Relaxed structures: Fm-3m MgO(100) on I4/mmm Sr2ZnN2(001)

8 cells of MgO(100) on 5 of Sr2ZnN2(001), with [010] along [2-10]; the film is strained by +2.6% and +2.6% in the plane and −1.2% along its normal. The learned potential PET-MAD placed the film on the substrate, for up to three pairs of terminations. DFT then relaxed up to 6 Å on each side of the interface, with the rest of the substrate held and the rest of the film rigid, and the same atoms of each slab alone.

The interface (72 Mg, 40 N, 72 O, 40 Sr and 20 Zn atoms), relaxed in r2SCAN+rVV10:
244
Lattice="3.8412 7.6824 0 -7.6824 3.8412 0 0 0 56" pbc="T T F"
Sr -7.677 3.843 6.751
Sr -3.836 3.843 6.751
Sr 0.005 3.843 6.751
Sr -3.836 7.684 6.751
Sr 0.005 7.684 6.751
N -1.917 1.92 7.041
N -5.758 5.762 7.041
N -1.917 5.762 7.041
N 1.924 5.762 7.041
N -1.917 9.603 7.041
Zn -1.919 1.922 8.861
Zn -5.76 5.763 8.861
Zn -1.919 5.763 8.861
Zn 1.922 5.763 8.861
Zn -1.919 9.604 8.861
N -1.922 1.92 10.685
N -5.763 5.762 10.685
N -1.922 5.762 10.685
N 1.92 5.762 10.685
N -1.922 9.603 10.685
Sr -3.845 3.841 10.867
Sr -0.004 3.841 10.867
Sr -3.845 7.682 10.867
Sr -0.004 7.682 10.867
Sr 3.837 7.682 10.867
Sr -1.921 1.921 13.211
Sr -5.762 5.762 13.211
Sr -1.921 5.762 13.211
Sr 1.921 5.762 13.211
Sr -1.921 9.603 13.211
N 0 0 13.408
N -3.841 3.841 13.408
N 0 3.841 13.408
N -3.841 7.682 13.408
N 0 7.682 13.408
Zn 0 0 15.234
Zn -3.841 3.841 15.234
Zn 0 3.841 15.234
Zn -3.841 7.682 15.234
Zn 0 7.682 15.234
N 0 0 17.06
N -3.841 3.841 17.06
N 0 3.841 17.06
N -3.841 7.682 17.06
N 0 7.682 17.06
Sr -1.921 1.921 17.256
Sr -5.762 5.762 17.256
Sr -1.921 5.762 17.256
Sr 1.921 5.762 17.256
Sr -1.921 9.603 17.256
Sr 0 0 19.603
Sr -3.841 3.841 19.603
Sr 0 3.841 19.603
Sr -3.841 7.682 19.603
Sr 0 7.682 19.603
N -1.921 1.921 19.799
N -5.762 5.762 19.799
N -1.921 5.762 19.799
N 1.921 5.762 19.799
N -1.921 9.603 19.799
Zn -1.921 1.921 21.626
Zn -5.762 5.762 21.626
Zn -1.921 5.762 21.626
Zn 1.921 5.762 21.626
Zn -1.921 9.603 21.626
N -1.921 1.921 23.452
N -5.762 5.762 23.452
N -1.921 5.762 23.452
N 1.921 5.762 23.452
N -1.921 9.603 23.452
Sr 0 0 23.648
Sr -3.841 3.841 23.648
Sr 0 3.841 23.648
Sr -3.841 7.682 23.648
Sr 0 7.682 23.648
Sr -1.912 1.91 25.976
Sr -5.765 5.755 25.993
Sr -1.91 5.765 25.993
Sr 1.92 5.771 25.978
Sr -1.917 9.601 26.009
N -0.004 0.002 26.111
N 0.002 3.84 26.112
N 0.008 7.679 26.113
N -3.839 3.836 26.308
N -3.838 7.686 26.309
Zn 0.013 3.838 27.924
Zn -0.006 7.729 27.93
Zn -3.814 11.468 27.927
Zn -3.754 3.848 28.13
Zn -3.898 7.656 28.132
N 0.023 3.837 29.73
N -0.055 7.751 29.733
N -3.744 11.432 29.727
Sr -1.777 1.996 30.014
N -3.698 3.897 29.98
Sr -5.718 5.62 29.974
Sr 1.817 5.671 30.016
Sr -1.908 5.87 29.967
N -3.93 7.6 29.982
Sr -1.911 9.583 30.085
Mg -3.441 4.114 32.23
Mg -4.149 7.372 32.217
O -5.349 5.246 32.501
O -2.229 6.222 32.492
O -1.43 3.237 32.624
O 1.541 4.389 32.621
O -3.264 9.2 32.644
O -4.301 2.275 32.653
Mg 0.479 2.409 32.748
Mg -0.376 5.204 32.733
Mg -1.25 8.063 32.749
O -0.491 0.494 32.805
Mg -6.31 3.406 32.767
O 0.611 7.133 32.792
Mg -2.378 1.343 32.894
Mg 2.497 6.287 32.89
O -3.331 4.298 34.711
Mg -5.173 5.294 34.68
Mg -2.396 6.179 34.674
O -4.239 7.174 34.713
Mg -0.411 0.488 34.847
O -2.368 1.423 34.848
Mg -4.287 2.412 34.76
O 0.551 2.404 34.761
O -6.182 3.359 34.775
Mg -1.444 3.36 34.753
Mg 1.557 4.269 34.751
O -0.438 5.224 34.755
O 2.482 6.203 34.846
Mg 0.523 7.136 34.84
O -1.385 8.107 34.766
Mg -3.28 9.053 34.759
O -4.275 2.38 36.839
Mg 0.553 2.389 36.838
Mg -6.173 3.344 36.841
O -1.391 3.34 36.836
Mg -3.316 4.307 36.827
O 1.505 4.288 36.836
Mg -0.439 5.239 36.836
O -5.219 5.264 36.823
O -2.348 6.205 36.822
Mg -4.252 7.162 36.827
Mg -1.394 8.122 36.839
O -3.292 9.088 36.838
O -0.415 0.464 36.86
Mg -2.356 1.428 36.865
Mg 2.47 6.198 36.864
O 0.53 7.162 36.858
Mg -0.422 0.452 38.91
O -2.343 1.413 38.91
Mg -4.264 2.373 38.91
O 0.538 2.373 38.91
O -6.184 3.333 38.91
Mg -1.383 3.333 38.91
O -3.303 4.293 38.91
Mg 1.498 4.293 38.91
Mg -5.224 5.254 38.91
O -0.422 5.254 38.91
Mg -2.343 6.214 38.91
O 2.459 6.214 38.91
O -4.263 7.174 38.91
Mg 0.538 7.174 38.91
O -1.383 8.135 38.91
Mg -3.303 9.095 38.91
O -0.422 0.452 40.978
Mg -2.343 1.413 40.978
O -4.264 2.373 40.978
Mg 0.538 2.373 40.978
Mg -6.184 3.333 40.978
O -1.383 3.333 40.978
Mg -3.303 4.293 40.978
O 1.498 4.293 40.978
O -5.224 5.254 40.978
Mg -0.422 5.254 40.978
O -2.343 6.214 40.978
Mg 2.459 6.214 40.978
Mg -4.263 7.174 40.978
O 0.538 7.174 40.978
Mg -1.383 8.135 40.978
O -3.303 9.095 40.978
Mg -0.422 0.452 43.046
O -2.343 1.413 43.046
Mg -4.264 2.373 43.046
O 0.538 2.373 43.046
O -6.184 3.333 43.046
Mg -1.383 3.333 43.046
O -3.303 4.293 43.046
Mg 1.498 4.293 43.046
Mg -5.224 5.254 43.046
O -0.422 5.254 43.046
Mg -2.343 6.214 43.046
O 2.459 6.214 43.046
O -4.263 7.174 43.046
Mg 0.538 7.174 43.046
O -1.383 8.135 43.046
Mg -3.303 9.095 43.046
O -0.424 0.452 45.101
Mg -2.347 1.412 45.116
O -4.266 2.372 45.101
Mg 0.534 2.372 45.116
Mg -6.188 3.332 45.116
O -1.385 3.333 45.101
Mg -3.307 4.293 45.116
O 1.496 4.293 45.101
O -5.226 5.253 45.101
Mg -0.426 5.253 45.116
O -2.345 6.213 45.101
Mg 2.455 6.213 45.116
Mg -4.267 7.174 45.116
O 0.536 7.174 45.101
Mg -1.386 8.134 45.116
O -3.305 9.094 45.101
Mg -0.424 0.453 47.185
O -2.346 1.412 47.167
Mg -4.265 2.373 47.185
O 0.535 2.372 47.167
O -6.187 3.333 47.167
Mg -1.385 3.333 47.185
O -3.306 4.293 47.167
Mg 1.496 4.294 47.185
Mg -5.226 5.254 47.185
O -0.426 5.253 47.167
Mg -2.345 6.214 47.185
O 2.455 6.214 47.167
O -4.267 7.174 47.167
Mg 0.536 7.175 47.185
O -1.386 8.134 47.167
Mg -3.305 9.095 47.185
Mg -2.345 1.412 49.244
Mg 0.536 2.372 49.244
Mg -6.187 3.333 49.244
Mg -3.306 4.293 49.244
Mg -0.425 5.253 49.244
Mg 2.456 6.213 49.244
Mg -4.266 7.174 49.244
Mg -1.385 8.134 49.244
O -0.425 0.452 49.267
O -4.266 2.373 49.267
O -1.385 3.333 49.267
O 1.496 4.293 49.267
O -5.226 5.253 49.267
O -2.345 6.214 49.267
O 0.536 7.174 49.267
O -3.306 9.095 49.267

The strained slab of Fm-3m MgO(100) alone (72 Mg and 72 O atoms), relaxed in r2SCAN+rVV10:
144
Lattice="3.8412 7.6824 0 -7.6824 3.8412 0 0 0 30.24" pbc="T T F"
O -0.417 0.452 6.816
O -4.258 2.372 6.816
O -1.377 3.332 6.816
O 1.504 4.293 6.816
O -5.219 5.253 6.816
O -2.338 6.213 6.816
O 0.543 7.174 6.816
O -3.298 9.094 6.816
Mg -2.338 1.412 6.86
Mg 0.543 2.372 6.86
Mg -6.179 3.332 6.86
Mg -3.298 4.293 6.86
Mg -0.417 5.253 6.86
Mg 2.464 6.213 6.86
Mg -4.258 7.174 6.86
Mg -1.377 8.134 6.86
Mg -0.417 0.452 8.907
O -2.338 1.412 8.915
Mg -4.258 2.372 8.907
O 0.543 2.372 8.915
O -6.179 3.332 8.915
Mg -1.377 3.332 8.907
O -3.298 4.293 8.915
Mg 1.504 4.293 8.907
Mg -5.219 5.253 8.907
O -0.417 5.253 8.915
Mg -2.338 6.213 8.907
O 2.464 6.213 8.915
O -4.258 7.174 8.915
Mg 0.543 7.174 8.907
O -1.377 8.134 8.915
Mg -3.298 9.094 8.907
O -0.417 0.452 10.981
Mg -2.337 1.412 10.983
O -4.258 2.372 10.981
Mg 0.543 2.372 10.983
Mg -6.179 3.332 10.983
O -1.377 3.332 10.981
Mg -3.298 4.293 10.983
O 1.504 4.293 10.981
O -5.218 5.253 10.981
Mg -0.417 5.253 10.983
O -2.337 6.213 10.981
Mg 2.464 6.213 10.983
Mg -4.258 7.174 10.983
O 0.543 7.174 10.981
Mg -1.377 8.134 10.983
O -3.298 9.094 10.981
Mg -0.417 0.452 13.052
O -2.337 1.412 13.052
Mg -4.258 2.372 13.052
O 0.544 2.372 13.052
O -6.178 3.332 13.052
Mg -1.377 3.332 13.052
O -3.298 4.293 13.052
Mg 1.504 4.293 13.052
Mg -5.218 5.253 13.052
O -0.417 5.253 13.052
Mg -2.337 6.213 13.052
O 2.464 6.213 13.052
O -4.258 7.174 13.052
Mg 0.544 7.174 13.052
O -1.377 8.134 13.052
Mg -3.298 9.094 13.052
O -0.417 0.452 15.12
Mg -2.337 1.412 15.12
O -4.258 2.372 15.12
Mg 0.544 2.372 15.12
Mg -6.178 3.332 15.12
O -1.377 3.332 15.12
Mg -3.298 4.293 15.12
O 1.504 4.293 15.12
O -5.218 5.253 15.12
Mg -0.417 5.253 15.12
O -2.337 6.213 15.12
Mg 2.464 6.213 15.12
Mg -4.258 7.174 15.12
O 0.544 7.174 15.12
Mg -1.377 8.134 15.12
O -3.298 9.094 15.12
Mg -0.417 0.452 17.188
O -2.337 1.412 17.188
Mg -4.258 2.372 17.188
O 0.544 2.372 17.188
O -6.178 3.332 17.188
Mg -1.377 3.332 17.188
O -3.298 4.293 17.188
Mg 1.504 4.293 17.188
Mg -5.218 5.253 17.188
O -0.417 5.253 17.188
Mg -2.337 6.213 17.188
O 2.464 6.213 17.188
O -4.258 7.174 17.188
Mg 0.544 7.174 17.188
O -1.377 8.134 17.188
Mg -3.298 9.094 17.188
O -0.419 0.451 19.243
O -4.26 2.372 19.243
O -1.379 3.332 19.243
O 1.502 4.292 19.243
O -5.22 5.253 19.243
O -2.339 6.213 19.243
O 0.542 7.173 19.243
O -3.3 9.094 19.243
Mg -2.341 1.411 19.258
Mg 0.54 2.371 19.258
Mg -6.182 3.332 19.258
Mg -3.301 4.292 19.258
Mg -0.42 5.252 19.258
Mg 2.461 6.213 19.258
Mg -4.262 7.173 19.258
Mg -1.381 8.133 19.258
Mg -0.419 0.452 21.327
O -2.341 1.411 21.309
Mg -4.26 2.372 21.327
O 0.54 2.372 21.309
O -6.182 3.332 21.309
Mg -1.379 3.333 21.327
O -3.301 4.292 21.309
Mg 1.502 4.293 21.327
Mg -5.22 5.253 21.327
O -0.42 5.253 21.309
Mg -2.339 6.214 21.327
O 2.461 6.213 21.309
O -4.261 7.173 21.309
Mg 0.542 7.174 21.327
O -1.38 8.133 21.309
Mg -3.3 9.095 21.327
O -0.419 0.451 23.409
Mg -2.34 1.411 23.386
O -4.26 2.372 23.409
Mg 0.541 2.372 23.386
Mg -6.181 3.332 23.386
O -1.379 3.332 23.409
Mg -3.3 4.292 23.386
O 1.501 4.292 23.409
O -5.221 5.253 23.409
Mg -0.419 5.253 23.386
O -2.34 6.213 23.409
Mg 2.462 6.213 23.386
Mg -4.26 7.173 23.386
O 0.541 7.173 23.409
Mg -1.379 8.133 23.386
O -3.3 9.094 23.409
